Relaxed structures from a DFT study of Co at the Σ7 (111) twist grain boundary in fcc Cu

They can include metastable forms and reference structures, such as a clean host or a free molecule. Learned potentials proposed many of the starting structures, and made any amorphous part.

A periodic cell (CoCu272, net moment 1.9 μB), relaxed in r2SCAN with the first 42 atoms held:
273
Lattice="10.0342 5.7932 0 -10.0342 5.7932 0 0.9193 1.8469 27.0566" pbc="T T T"
Cu -2.649 2.04 0.041
Cu -4.966 2.892 0.038
Cu 1.723 2.892 0.038
Cu -0.711 3.716 0.015
Cu 5.978 3.716 0.015
Cu -7.898 6.226 0.034
Cu -1.209 6.226 0.034
Cu 5.481 6.226 0.034
Cu -5.994 7.833 0.041
Cu 0.696 7.833 0.041
Cu -1.621 8.685 0.038
Cu 2.634 9.509 0.015
Cu -0.296 1.278 0.087
Cu -3.052 4.601 0.088
Cu 3.637 4.601 0.088
Cu -5.489 5.315 0.107
Cu 1.201 5.315 0.107
Cu 7.89 5.315 0.107
Cu -3.64 7.071 0.087
Cu 3.049 7.071 0.087
Cu 0.293 10.394 0.088
Cu 1.228 2.668 24.914
Cu -2.705 5.989 24.91
Cu 3.984 5.988 24.91
Cu -4.551 7.746 24.891
Cu 2.138 7.746 24.891
Cu 8.828 7.746 24.891
Cu -2.117 8.461 24.914
Cu 4.572 8.461 24.914
Cu 0.64 11.782 24.91
Cu 3.565 3.552 24.982
Cu -0.69 4.374 24.962
Cu -5.063 5.232 24.956
Cu 1.626 5.232 24.956
Cu -6.964 6.836 24.963
Cu -0.274 6.836 24.963
Cu 6.415 6.836 24.963
Cu 0.22 9.345 24.982
Cu 6.91 9.345 24.982
Cu -4.034 10.167 24.962
Cu 2.655 10.167 24.962
Cu -1.718 11.024 24.956
Cu 2.634 1.784 2.12
Cu 0.251 2.63 2.111
Cu -2.137 3.433 2.109
Cu 4.552 3.433 2.109
Cu -4.52 4.263 2.135
Cu 2.169 4.263 2.135
Cu -6.938 5.095 2.116
Cu -0.249 5.095 2.115
Cu 6.441 5.095 2.116
Cu -9.314 5.94 2.131
Cu -2.625 5.941 2.131
Cu 4.065 5.94 2.131
Cu -5.02 6.748 2.133
Cu 1.669 6.748 2.134
Cu 8.358 6.748 2.134
Cu -0.711 7.577 2.12
Cu 5.979 7.578 2.12
Cu -3.093 8.423 2.112
Cu 3.596 8.423 2.112
Cu 1.208 9.226 2.109
Cu -1.176 10.057 2.135
Cu 1.201 1.512 4.183
Cu -1.186 2.335 4.182
Cu -3.572 3.158 4.185
Cu 3.117 3.158 4.185
Cu -5.966 3.992 4.184
Cu 0.723 3.992 4.184
Cu -1.668 4.816 4.18
Cu 5.02 4.815 4.181
Cu -4.054 5.645 4.191
Cu 2.635 5.644 4.19
Cu 9.324 5.645 4.191
Cu -6.447 6.47 4.185
Cu 0.243 6.47 4.186
Cu 6.932 6.47 4.186
Cu -2.143 7.305 4.184
Cu 4.546 7.304 4.184
Cu -4.53 8.128 4.182
Cu 2.159 8.128 4.182
Cu -0.228 8.951 4.185
Cu -2.622 9.785 4.185
Cu 1.675 10.609 4.181
Cu -0.233 1.228 6.248
Cu 1.678 2.882 6.248
Cu -0.712 3.71 6.246
Cu -3.1 4.535 6.247
Cu 3.589 4.534 6.248
Cu -5.488 5.365 6.249
Cu -7.88 6.193 6.244
Cu -1.189 6.192 6.245
Cu 5.499 6.192 6.246
Cu -3.578 7.021 6.248
Cu 3.111 7.02 6.246
Cu -5.966 7.846 6.25
Cu 0.723 7.846 6.25
Cu 7.412 7.846 6.25
Cu -1.666 8.675 6.248
Cu 5.023 8.674 6.246
Cu -4.057 9.503 6.247
Cu 2.632 9.504 6.245
Cu 0.244 10.329 6.249
Cu 1.201 5.364 6.25
Cu 7.89 5.365 6.251
Cu 0.239 2.605 8.311
Cu -2.147 3.428 8.313
Cu 4.541 3.427 8.315
Cu -4.534 4.252 8.31
Cu 2.154 4.252 8.312
Cu -6.922 5.087 8.308
Cu -0.232 5.087 8.31
Cu 6.458 5.087 8.31
Cu -2.622 5.913 8.304
Cu 4.066 5.91 8.304
Cu -5.01 6.739 8.316
Cu 1.679 6.74 8.314
Cu 8.369 6.741 8.315
Cu -7.402 7.566 8.311
Cu -0.711 7.565 8.312
Cu 5.976 7.566 8.313
Cu -3.106 8.398 8.311
Cu 3.584 8.397 8.309
Cu 1.198 9.222 8.316
Cu -1.19 10.045 8.312
Cu 0.719 11.706 8.305
Cu 1.187 1.502 10.361
Cu -1.195 2.33 10.388
Cu -3.584 3.133 10.385
Cu 3.103 3.136 10.386
Cu 0.721 3.98 10.377
Cu -1.658 4.808 10.363
Cu 5.031 4.807 10.363
Cu -4.052 5.617 10.366
Cu 2.635 5.615 10.366
Cu -6.429 6.464 10.38
Cu 0.259 6.461 10.38
Cu 6.95 6.461 10.38
Cu -2.157 7.295 10.361
Cu 4.531 7.291 10.362
Cu -4.54 8.124 10.388
Cu 2.147 8.123 10.387
Cu -0.242 8.928 10.385
Cu -2.624 9.773 10.376
Co 4.066 9.773 10.376
Cu 1.684 10.603 10.364
Cu -0.71 11.41 10.366
Cu -3.041 4.486 12.412
Cu 3.65 4.487 12.413
Cu -7.875 6.24 12.386
Cu -1.187 6.241 12.388
Cu 5.503 6.239 12.389
Cu -3.623 6.955 12.409
Cu 3.067 6.957 12.407
Cu 9.755 6.955 12.408
Cu 0.304 10.28 12.415
Cu 1.629 2.873 12.459
Cu -0.687 3.723 12.456
Cu -5.47 5.334 12.466
Cu 1.221 5.333 12.465
Cu 7.909 5.333 12.464
Cu -5.969 7.844 12.483
Cu 0.719 7.843 12.483
Cu 7.411 7.843 12.483
Cu -1.715 8.667 12.458
Cu 4.975 8.665 12.461
Cu -4.032 9.514 12.456
Cu 2.657 9.514 12.458
Cu 0.269 1.641 14.645
Cu 2.631 2.392 14.6
Cu -1.744 3.252 14.59
Cu 0.691 4.074 14.572
Cu -3.661 4.957 14.637
Cu 3.028 4.959 14.636
Cu -5.504 6.581 14.594
Cu 1.184 6.58 14.592
Cu 7.874 6.58 14.592
Cu -3.077 7.434 14.646
Cu 3.612 7.434 14.647
Cu -0.714 8.186 14.6
Cu 5.977 8.185 14.603
Cu -5.089 9.046 14.591
Cu 1.599 9.045 14.593
Cu -2.654 9.867 14.572
Cu 4.035 9.867 14.575
Cu -0.316 10.751 14.638
Cu -1.232 5.674 14.665
Cu 5.458 5.675 14.666
Cu 2.114 11.468 14.665
Cu -0.27 2.996 16.669
Cu 2.12 3.799 16.665
Cu -2.188 4.628 16.693
Cu 4.501 4.628 16.693
Cu -6.46 5.461 16.674
Cu 0.229 5.461 16.673
Cu 6.919 5.462 16.674
Cu -4.082 6.305 16.688
Cu 2.607 6.304 16.687
Cu 9.297 6.305 16.686
Cu -8.377 7.115 16.693
Cu -1.688 7.114 16.692
Cu 5.002 7.114 16.694
Cu -5.995 7.944 16.679
Cu 0.693 7.942 16.68
Cu 7.384 7.943 16.68
Cu -3.615 8.789 16.67
Cu 3.074 8.789 16.671
Cu -1.225 9.592 16.666
Cu 5.465 9.592 16.667
Cu 1.156 10.422 16.694
Cu 1.17 2.71 18.74
Cu -3.133 3.532 18.747
Cu 3.557 3.533 18.748
Cu -0.738 4.365 18.743
Cu 5.951 4.365 18.744
Cu -5.035 5.191 18.742
Cu 1.654 5.191 18.741
Cu -6.948 6.844 18.747
Cu -0.259 6.843 18.747
Cu 6.431 6.844 18.747
Cu -4.562 7.678 18.743
Cu 2.128 7.678 18.743
Cu 8.818 7.678 18.744
Cu -2.175 8.503 18.74
Cu 4.514 8.503 18.741
Cu 0.212 9.325 18.748
Cu 2.606 10.159 18.744
Cu -1.69 10.984 18.742
Cu -2.65 6.018 18.75
Cu 4.039 6.018 18.75
Cu 0.695 11.812 18.75
Cu -1.696 3.26 20.811
Cu 0.698 4.094 20.807
Cu -3.604 4.916 20.814
Cu 3.085 4.916 20.814
Cu -1.218 5.74 20.812
Cu 5.472 5.741 20.812
Cu -5.521 6.575 20.808
Cu 1.169 6.575 20.808
Cu 7.858 6.575 20.808
Cu -3.129 7.401 20.804
Cu 3.56 7.401 20.805
Cu 10.25 7.401 20.805
Cu -7.434 8.228 20.813
Cu -0.744 8.228 20.813
Cu 5.945 8.228 20.813
Cu -5.041 9.054 20.811
Cu 1.648 9.053 20.811
Cu -2.647 9.887 20.808
Cu 4.043 9.887 20.808
Cu -0.26 10.709 20.814
Cu 2.127 11.534 20.812
Cu -0.247 2.997 22.861
Cu 2.135 3.827 22.888
Cu -2.165 4.63 22.886
Cu 4.525 4.63 22.885
Cu 0.217 5.476 22.876
Cu 6.906 5.476 22.876
Cu -4.092 6.305 22.863
Cu 2.597 6.305 22.863
Cu -8.386 7.114 22.868
Cu -1.697 7.114 22.867
Cu 4.993 7.114 22.868
Cu -6.01 7.958 22.881
Cu 0.68 7.958 22.881
Cu 7.369 7.958 22.881
Cu -3.592 8.79 22.861
Cu 3.098 8.79 22.861
Cu -1.21 9.62 22.888
Cu 5.48 9.62 22.888
Cu 1.18 10.423 22.886
Cu 3.561 11.269 22.876
Cu -0.747 12.098 22.863

A periodic cell (CoCu272, net moment 1.9 μB), relaxed in r2SCAN with the first 42 atoms held:
273
Lattice="10.0342 5.7932 0 -10.0342 5.7932 0 0.9193 1.8469 27.0566" pbc="T T T"
Cu -2.649 2.04 0.041
Cu -4.966 2.892 0.038
Cu 1.723 2.892 0.038
Cu -0.711 3.716 0.015
Cu 5.978 3.716 0.015
Cu -7.898 6.226 0.034
Cu -1.209 6.226 0.034
Cu 5.481 6.226 0.034
Cu -5.994 7.833 0.041
Cu 0.696 7.833 0.041
Cu -1.621 8.685 0.038
Cu 2.634 9.509 0.015
Cu -0.296 1.278 0.087
Cu -3.052 4.601 0.088
Cu 3.637 4.601 0.088
Cu -5.489 5.315 0.107
Cu 1.201 5.315 0.107
Cu 7.89 5.315 0.107
Cu -3.64 7.071 0.087
Cu 3.049 7.071 0.087
Cu 0.293 10.394 0.088
Cu 1.228 2.668 24.914
Cu -2.705 5.989 24.91
Cu 3.984 5.988 24.91
Cu -4.551 7.746 24.891
Cu 2.138 7.746 24.891
Cu 8.828 7.746 24.891
Cu -2.117 8.461 24.914
Cu 4.572 8.461 24.914
Cu 0.64 11.782 24.91
Cu 3.565 3.552 24.982
Cu -0.69 4.374 24.962
Cu -5.063 5.232 24.956
Cu 1.626 5.232 24.956
Cu -6.964 6.836 24.963
Cu -0.274 6.836 24.963
Cu 6.415 6.836 24.963
Cu 0.22 9.345 24.982
Cu 6.91 9.345 24.982
Cu -4.034 10.167 24.962
Cu 2.655 10.167 24.962
Cu -1.718 11.024 24.956
Cu 2.634 1.784 2.12
Cu 0.252 2.63 2.112
Cu -2.137 3.433 2.109
Cu 4.552 3.433 2.109
Cu -4.52 4.263 2.135
Cu 2.169 4.263 2.135
Cu -6.938 5.095 2.116
Cu -0.249 5.095 2.116
Cu 6.441 5.095 2.116
Cu -9.314 5.94 2.131
Cu -2.625 5.941 2.131
Cu 4.065 5.94 2.131
Cu -5.02 6.748 2.134
Cu 1.669 6.748 2.134
Cu 8.359 6.748 2.134
Cu -0.711 7.578 2.12
Cu 5.979 7.578 2.12
Cu -3.093 8.423 2.112
Cu 3.596 8.423 2.112
Cu 1.208 9.226 2.109
Cu -1.175 10.057 2.135
Cu 1.201 1.512 4.184
Cu -1.185 2.335 4.182
Cu -3.572 3.158 4.185
Cu 3.117 3.158 4.185
Cu -5.966 3.992 4.184
Cu 0.723 3.992 4.184
Cu -1.669 4.816 4.181
Cu 5.02 4.816 4.181
Cu -4.054 5.645 4.191
Cu 2.635 5.645 4.191
Cu 9.324 5.645 4.191
Cu -6.447 6.47 4.186
Cu 0.242 6.47 4.186
Cu 6.932 6.47 4.186
Cu -2.143 7.305 4.184
Cu 4.546 7.305 4.184
Cu -4.53 8.128 4.181
Cu 2.16 8.128 4.182
Cu -0.228 8.952 4.185
Cu -2.622 9.785 4.184
Cu 1.676 10.609 4.181
Cu -0.233 1.228 6.248
Cu 1.678 2.882 6.248
Cu -0.712 3.711 6.247
Cu -3.101 4.535 6.248
Cu 3.589 4.535 6.248
Cu -7.879 6.192 6.245
Cu -1.19 6.192 6.245
Cu 5.499 6.192 6.245
Cu -3.578 7.022 6.248
Cu 3.112 7.021 6.248
Cu -5.966 7.846 6.249
Cu 0.723 7.846 6.249
Cu 7.413 7.846 6.249
Cu -1.667 8.675 6.248
Cu 5.022 8.675 6.248
Cu -4.057 9.504 6.246
Cu 2.632 9.504 6.246
Cu 0.244 10.329 6.248
Cu -5.489 5.365 6.25
Cu 1.2 5.365 6.25
Cu 7.89 5.365 6.25
Cu 0.239 2.605 8.31
Cu -2.149 3.428 8.315
Cu 4.541 3.428 8.314
Cu -4.535 4.252 8.311
Cu 2.154 4.252 8.311
Cu -6.921 5.087 8.309
Cu -0.232 5.087 8.31
Cu 6.457 5.087 8.309
Cu -2.624 5.911 8.305
Cu 4.066 5.912 8.305
Cu -5.009 6.741 8.315
Cu 1.68 6.741 8.314
Cu 8.369 6.741 8.315
Cu -7.402 7.565 8.312
Cu -0.712 7.565 8.311
Cu 5.977 7.565 8.312
Cu -3.106 8.398 8.31
Cu 3.583 8.398 8.31
Cu 1.196 9.222 8.314
Cu -1.191 10.045 8.312
Cu 0.72 11.705 8.305
Cu 1.187 1.5 10.361
Cu -1.196 2.33 10.388
Cu -3.586 3.135 10.386
Cu 3.103 3.134 10.385
Cu 0.721 3.979 10.375
Cu -1.659 4.808 10.362
Cu 5.03 4.808 10.363
Cu -4.054 5.616 10.366
Cu 2.636 5.616 10.365
Cu -6.429 6.461 10.379
Cu 0.26 6.461 10.379
Cu 6.949 6.462 10.38
Cu -2.158 7.293 10.359
Cu 4.531 7.294 10.36
Cu -4.541 8.123 10.387
Cu 2.148 8.123 10.386
Cu -0.241 8.928 10.384
Cu -2.625 9.774 10.374
Cu 4.066 9.773 10.374
Cu 1.686 10.602 10.361
Cu -0.709 11.409 10.365
Cu -3.038 4.486 12.413
Cu 3.65 4.486 12.412
Cu -7.876 6.24 12.387
Cu -1.187 6.241 12.387
Cu 5.502 6.242 12.388
Cu -3.623 6.954 12.407
Cu 3.066 6.954 12.408
Cu 9.755 6.953 12.409
Cu 0.306 10.279 12.412
Cu 1.629 2.872 12.457
Cu -0.687 3.722 12.454
Cu -5.469 5.332 12.463
Cu 1.221 5.331 12.461
Cu 7.909 5.332 12.463
Cu -5.969 7.842 12.48
Cu 0.721 7.842 12.477
Cu 7.41 7.843 12.48
Cu -1.717 8.666 12.454
Cu 4.974 8.666 12.457
Cu -4.032 9.515 12.454
Cu 2.659 9.516 12.451
Cu 0.269 1.641 14.646
Cu 2.632 2.394 14.599
Cu -1.744 3.253 14.589
Cu 0.691 4.073 14.57
Cu -3.66 4.958 14.636
Cu 3.03 4.958 14.636
Cu -5.505 6.58 14.591
Cu 1.185 6.579 14.589
Cu 7.875 6.58 14.59
Cu -3.078 7.434 14.644
Cu 3.612 7.435 14.647
Cu -0.715 8.187 14.596
Cu 5.976 8.185 14.599
Cu -5.088 9.045 14.59
Cu 1.603 9.047 14.587
Cu -2.655 9.868 14.57
Cu 4.037 9.868 14.57
Cu -0.315 10.749 14.638
Cu -1.229 5.676 14.666
Cu 5.459 5.675 14.665
Cu 2.114 11.47 14.664
Cu -0.27 2.995 16.669
Cu 2.121 3.798 16.665
Cu -2.188 4.627 16.692
Cu 4.503 4.627 16.692
Cu -6.459 5.462 16.673
Cu 0.231 5.459 16.674
Cu 6.919 5.462 16.673
Cu -4.083 6.304 16.686
Cu 2.61 6.303 16.686
Cu 9.296 6.305 16.686
Cu -8.377 7.116 16.692
Cu -1.69 7.113 16.691
Cu 5.003 7.115 16.692
Cu -5.995 7.943 16.678
Co 0.695 7.943 16.677
Cu 7.384 7.943 16.677
Cu -3.616 8.789 16.669
Cu 3.076 8.79 16.669
Cu -1.226 9.593 16.665
Cu 5.466 9.593 16.665
Cu 1.156 10.423 16.692
Cu 1.17 2.71 18.74
Cu -3.132 3.532 18.747
Cu 3.557 3.532 18.746
Cu -0.739 4.364 18.744
Cu 5.952 4.365 18.744
Cu -5.036 5.19 18.741
Cu 1.654 5.192 18.74
Cu -6.948 6.843 18.746
Cu -0.26 6.843 18.748
Cu 6.431 6.844 18.746
Cu -4.561 7.678 18.742
Cu 2.129 7.677 18.744
Cu 8.818 7.678 18.742
Cu -2.173 8.503 18.739
Cu 4.516 8.503 18.741
Cu 0.212 9.326 18.749
Cu 2.605 10.157 18.742
Cu -1.691 10.985 18.742
Cu -2.652 6.017 18.75
Cu 4.041 6.017 18.751
Cu 0.695 11.813 18.75
Cu -1.697 3.26 20.811
Cu 0.698 4.094 20.807
Cu -3.605 4.916 20.814
Cu 3.085 4.916 20.814
Cu -1.219 5.739 20.813
Cu 5.472 5.74 20.812
Cu -5.521 6.575 20.807
Cu 1.169 6.574 20.809
Cu 7.859 6.575 20.808
Cu -3.129 7.401 20.804
Cu 3.561 7.401 20.806
Cu 10.25 7.401 20.804
Cu -7.433 8.228 20.812
Cu -0.745 8.228 20.814
Cu 5.946 8.228 20.813
Cu -5.041 9.053 20.81
Cu 1.649 9.054 20.812
Cu -2.647 9.886 20.807
Cu 4.042 9.887 20.807
Cu -0.26 10.71 20.815
Cu 2.127 11.534 20.811
Cu -0.247 2.997 22.861
Cu 2.135 3.827 22.888
Cu -2.165 4.63 22.886
Cu 4.525 4.63 22.885
Cu 0.217 5.475 22.876
Cu 6.907 5.475 22.876
Cu -4.092 6.305 22.863
Cu 2.598 6.305 22.863
Cu -8.386 7.114 22.867
Cu -1.697 7.114 22.868
Cu 4.993 7.113 22.868
Cu -6.01 7.958 22.88
Cu 0.68 7.958 22.881
Cu 7.369 7.958 22.881
Cu -3.591 8.79 22.861
Cu 3.098 8.79 22.862
Cu -1.21 9.62 22.888
Cu 5.48 9.62 22.887
Cu 1.18 10.424 22.886
Cu 3.562 11.269 22.876
Cu -0.747 12.099 22.864

A periodic cell (CoCu272, net moment 1.9 μB), relaxed in r2SCAN with the first 42 atoms held:
273
Lattice="10.0342 5.7932 0 -10.0342 5.7932 0 0.9193 1.8469 27.0566" pbc="T T T"
Cu -2.649 2.04 0.041
Cu -4.966 2.892 0.038
Cu 1.723 2.892 0.038
Cu -0.711 3.716 0.015
Cu 5.978 3.716 0.015
Cu -7.898 6.226 0.034
Cu -1.209 6.226 0.034
Cu 5.481 6.226 0.034
Cu -5.994 7.833 0.041
Cu 0.696 7.833 0.041
Cu -1.621 8.685 0.038
Cu 2.634 9.509 0.015
Cu -0.296 1.278 0.087
Cu -3.052 4.601 0.088
Cu 3.637 4.601 0.088
Cu -5.489 5.315 0.107
Cu 1.201 5.315 0.107
Cu 7.89 5.315 0.107
Cu -3.64 7.071 0.087
Cu 3.049 7.071 0.087
Cu 0.293 10.394 0.088
Cu 1.228 2.668 24.914
Cu -2.705 5.989 24.91
Cu 3.984 5.988 24.91
Cu -4.551 7.746 24.891
Cu 2.138 7.746 24.891
Cu 8.828 7.746 24.891
Cu -2.117 8.461 24.914
Cu 4.572 8.461 24.914
Cu 0.64 11.782 24.91
Cu 3.565 3.552 24.982
Cu -0.69 4.374 24.962
Cu -5.063 5.232 24.956
Cu 1.626 5.232 24.956
Cu -6.964 6.836 24.963
Cu -0.274 6.836 24.963
Cu 6.415 6.836 24.963
Cu 0.22 9.345 24.982
Cu 6.91 9.345 24.982
Cu -4.034 10.167 24.962
Cu 2.655 10.167 24.962
Cu -1.718 11.024 24.956
Cu 2.633 1.785 2.12
Cu 0.251 2.63 2.112
Cu -2.138 3.434 2.109
Cu 4.552 3.434 2.109
Cu -4.521 4.264 2.135
Cu 2.168 4.264 2.135
Cu -6.939 5.096 2.115
Cu -0.25 5.096 2.116
Cu 6.44 5.096 2.116
Cu -9.315 5.941 2.131
Cu -2.625 5.941 2.131
Cu 4.064 5.941 2.13
Cu -5.021 6.749 2.133
Cu 1.669 6.749 2.133
Cu 8.358 6.749 2.134
Cu -0.711 7.578 2.12
Cu 5.978 7.578 2.12
Cu -3.093 8.424 2.112
Cu 3.596 8.424 2.112
Cu 1.207 9.227 2.109
Cu -1.176 10.057 2.135
Cu 1.2 1.513 4.184
Cu -1.187 2.336 4.182
Cu -3.573 3.159 4.185
Cu 3.115 3.16 4.184
Cu -5.968 3.993 4.184
Cu 0.722 3.994 4.184
Cu -1.67 4.817 4.181
Cu 5.019 4.816 4.181
Cu -4.056 5.646 4.191
Cu 2.634 5.646 4.191
Cu 9.323 5.646 4.192
Cu -6.448 6.471 4.185
Cu 0.242 6.471 4.185
Cu 6.931 6.471 4.186
Cu -2.145 7.306 4.184
Cu 4.545 7.305 4.183
Cu -4.531 8.13 4.181
Cu 2.159 8.129 4.182
Cu -0.229 8.953 4.186
Cu -2.623 9.787 4.184
Cu 1.675 10.61 4.181
Cu -0.235 1.23 6.248
Cu 1.676 2.884 6.247
Cu -0.715 3.712 6.247
Cu -3.102 4.536 6.247
Cu 3.587 4.537 6.248
Cu -5.491 5.367 6.249
Cu -7.881 6.194 6.246
Cu -1.191 6.194 6.245
Cu 5.498 6.193 6.245
Cu -3.579 7.024 6.246
Cu 3.11 7.023 6.247
Cu -5.968 7.849 6.248
Cu 0.722 7.848 6.249
Cu 7.411 7.848 6.25
Cu -1.669 8.677 6.249
Cu 5.02 8.676 6.246
Cu -4.058 9.505 6.247
Cu 2.631 9.506 6.247
Cu 0.243 10.331 6.249
Cu 1.199 5.366 6.25
Cu 7.889 5.366 6.251
Cu 0.236 2.608 8.31
Cu -2.152 3.432 8.316
Cu 4.538 3.432 8.314
Cu -4.538 4.252 8.31
Cu 2.152 4.254 8.312
Cu -6.922 5.09 8.311
Cu -0.232 5.09 8.309
Cu 6.456 5.089 8.31
Cu -2.626 5.915 8.304
Cu 4.063 5.915 8.305
Cu -5.013 6.744 8.313
Cu 1.678 6.744 8.315
Cu 8.367 6.744 8.315
Cu -7.405 7.568 8.311
Cu -0.713 7.568 8.312
Cu 5.975 7.565 8.311
Cu -3.109 8.399 8.312
Cu 3.58 8.4 8.309
Cu 1.195 9.225 8.314
Cu -1.193 10.047 8.312
Cu 0.719 11.708 8.305
Cu 1.183 1.505 10.361
Cu -1.199 2.333 10.387
Cu -3.589 3.136 10.386
Cu 3.101 3.139 10.385
Cu 0.72 3.983 10.376
Cu -1.66 4.811 10.364
Cu 5.028 4.813 10.363
Co -4.057 5.621 10.369
Cu 2.633 5.62 10.366
Cu -6.435 6.467 10.38
Cu 0.258 6.465 10.381
Cu 6.947 6.464 10.38
Cu -2.158 7.297 10.362
Cu 4.528 7.296 10.361
Cu -4.543 8.128 10.388
Cu 2.144 8.126 10.387
Cu -0.243 8.932 10.386
Cu -2.625 9.777 10.377
Cu 4.061 9.776 10.376
Cu 1.682 10.606 10.363
Cu -0.712 11.413 10.366
Cu -3.04 4.491 12.415
Cu 3.648 4.49 12.412
Cu -7.883 6.247 12.39
Cu -1.192 6.246 12.389
Cu 5.498 6.247 12.389
Cu -3.627 6.965 12.414
Cu 3.062 6.96 12.408
Cu 9.751 6.96 12.408
Cu 0.304 10.284 12.412
Cu 1.628 2.878 12.459
Cu -0.688 3.727 12.456
Cu -5.474 5.337 12.465
Cu 1.217 5.336 12.464
Cu 7.907 5.336 12.464
Cu -5.971 7.845 12.48
Cu 0.718 7.846 12.482
Cu 7.408 7.845 12.482
Cu -1.716 8.672 12.46
Cu 4.974 8.672 12.457
Cu -4.034 9.524 12.456
Cu 2.655 9.519 12.457
Cu 0.272 1.638 14.646
Cu 2.633 2.392 14.598
Cu -1.742 3.249 14.59
Cu 0.693 4.073 14.572
Cu -3.658 4.954 14.642
Cu 3.031 4.955 14.638
Cu -5.502 6.579 14.594
Cu 1.187 6.578 14.591
Cu 7.877 6.579 14.592
Cu 3.616 7.432 14.645
Cu -0.711 8.183 14.6
Cu 5.977 8.183 14.599
Cu -5.085 9.042 14.59
Cu 1.604 9.042 14.591
Cu -2.652 9.865 14.572
Cu 4.038 9.865 14.573
Cu -0.314 10.748 14.639
Cu -1.228 5.672 14.665
Cu 5.462 5.672 14.664
Cu -3.072 7.432 14.652
Cu 2.119 11.464 14.664
Cu -0.268 2.994 16.669
Cu 2.122 3.797 16.666
Cu -2.185 4.626 16.694
Cu 4.504 4.627 16.693
Cu -6.457 5.459 16.674
Cu 0.232 5.459 16.674
Cu 6.921 5.459 16.673
Cu -4.08 6.303 16.689
Cu 2.609 6.303 16.686
Cu 9.299 6.303 16.686
Cu -8.374 7.112 16.691
Cu -1.684 7.112 16.694
Cu 5.004 7.112 16.692
Cu -5.993 7.942 16.678
Cu 0.697 7.941 16.678
Cu 7.386 7.941 16.679
Cu -3.613 8.789 16.672
Cu 3.076 8.787 16.67
Cu -1.223 9.59 16.666
Cu 5.467 9.59 16.667
Cu 1.159 10.42 16.693
Cu 1.172 2.708 18.74
Cu -3.131 3.531 18.747
Cu 3.559 3.531 18.747
Cu -0.736 4.364 18.744
Cu 5.953 4.365 18.745
Cu -5.034 5.189 18.743
Cu 1.656 5.189 18.741
Cu -6.946 6.843 18.747
Cu -0.257 6.843 18.747
Cu 6.432 6.842 18.747
Cu -4.56 7.677 18.744
Cu 2.13 7.677 18.743
Cu 8.819 7.677 18.743
Cu -2.173 8.502 18.741
Cu 4.516 8.501 18.741
Cu 0.214 9.324 18.747
Cu 2.608 10.157 18.744
Cu -1.689 10.983 18.741
Cu 0.696 11.81 18.75
Cu -2.648 6.017 18.751
Cu 4.041 6.017 18.75
Cu -1.695 3.26 20.811
Cu 0.699 4.093 20.807
Cu -3.603 4.915 20.815
Cu 3.086 4.915 20.814
Cu -1.216 5.74 20.812
Cu 5.473 5.74 20.812
Cu -5.519 6.574 20.808
Cu 1.17 6.574 20.808
Cu 7.86 6.574 20.808
Cu -3.128 7.4 20.805
Cu 3.561 7.4 20.805
Cu 10.251 7.4 20.804
Cu -7.432 8.227 20.813
Cu -0.743 8.227 20.813
Cu 5.946 8.227 20.813
Cu -5.04 9.053 20.811
Cu 1.649 9.053 20.811
Cu -2.646 9.886 20.807
Cu 4.044 9.886 20.808
Cu -0.259 10.709 20.814
Cu 2.128 11.533 20.811
Cu -0.246 2.997 22.861
Cu 2.136 3.826 22.888
Cu -2.164 4.63 22.885
Cu 4.526 4.63 22.886
Cu 0.217 5.475 22.876
Cu 6.907 5.475 22.876
Cu -4.091 6.305 22.863
Cu 2.598 6.305 22.863
Cu -8.386 7.113 22.867
Cu -1.696 7.113 22.868
Cu 4.993 7.114 22.868
Cu -6.009 7.957 22.881
Cu 0.68 7.957 22.881
Cu 7.37 7.957 22.881
Cu -3.591 8.79 22.861
Cu 3.098 8.79 22.862
Cu -1.209 9.62 22.888
Cu 5.48 9.62 22.888
Cu 1.181 10.423 22.886
Cu 3.562 11.268 22.876
Cu -0.747 12.098 22.863
